Relaxed point defects in WCuCsTe4 (I-4)

Each is one defect in a periodic cell, named by the atoms that it adds and removes. Nearby atoms may have rearranged, and its site needn't be the most stable one. Unless it was free, the lattice is the bulk crystal's, which may come from another functional.

One Cu vacancy (Cs9Cu8Te36W9), relaxed in r2SCAN:
62
Lattice="-9.3063 -9.3063 0 0 9.3063 11.6188 -23.2657 -4.6531 -2.9047" pbc="T T T"
Cu -27.915 -9.312 -2.901
Te -15.832 -5.652 -1.456
Te -25.081 -5.576 -1.525
Te -21.444 -3.716 -1.538
Te -26.914 -11.174 -1.412
Cs -23.274 -9.227 -1.438
Te -19.629 -7.451 -1.432
W -27.916 -9.31 0.007
W -18.613 -9.308 -0.014
Cu -13.965 -4.648 0.022
Te -26.054 -8.302 1.425
Te -16.749 -8.298 1.399
Cs -18.687 -4.654 1.448
Te -20.474 -1.014 1.422
Te -11.168 -1.006 1.405
Te -22.336 -6.47 1.533
Te -12.945 -6.51 1.495
Cs -9.298 -4.722 1.461
Te -24.207 -2.838 1.526
Te -14.969 -2.787 1.507
Te -5.652 -2.795 1.491
W -13.957 -4.653 2.916
Cu -18.609 -0.012 2.906
Cu -9.304 0.003 2.882
W -23.272 -4.652 2.986
Te -15.819 -5.663 4.333
Te -12.091 -3.652 4.332
Cs -23.273 -0.042 4.345
Cs -13.959 0.051 4.343
Te -28.928 -7.459 4.388
Te -25.162 -5.643 4.402
Te -21.378 -3.656 4.394
Te -17.6 -1.87 4.393
Te -8.291 -1.862 4.358
Cs -4.578 -0.006 4.351
Te -10.311 1.867 4.358
Cu -13.956 -4.657 5.817
W -18.608 -0.007 5.809
W -9.304 0.001 5.771
Cu -23.273 -4.64 5.856
Te -20.472 -1.01 7.227
Te -11.171 -0.999 7.187
Te -16.75 1.007 7.227
Te -7.438 1.003 7.187
Te -22.274 2.765 7.218
Cs -27.966 -4.651 7.273
Te -24.28 -2.777 7.333
Te -14.952 -2.787 7.303
Te -12.959 2.805 7.334
Te -3.65 2.783 7.302
Cs -9.299 4.652 7.265
Cu -18.611 -0.005 8.71
Cu -9.307 0.006 8.665
W -13.97 4.666 8.748
W -4.648 4.65 8.721
Te -10.304 1.895 10.123
Te -6.513 3.646 10.139
Te -2.78 5.647 10.141
Te -17.603 -1.868 10.193
Cs -13.912 -0.011 10.184
Te -12.103 5.671 10.16
W -9.307 0.003 11.536
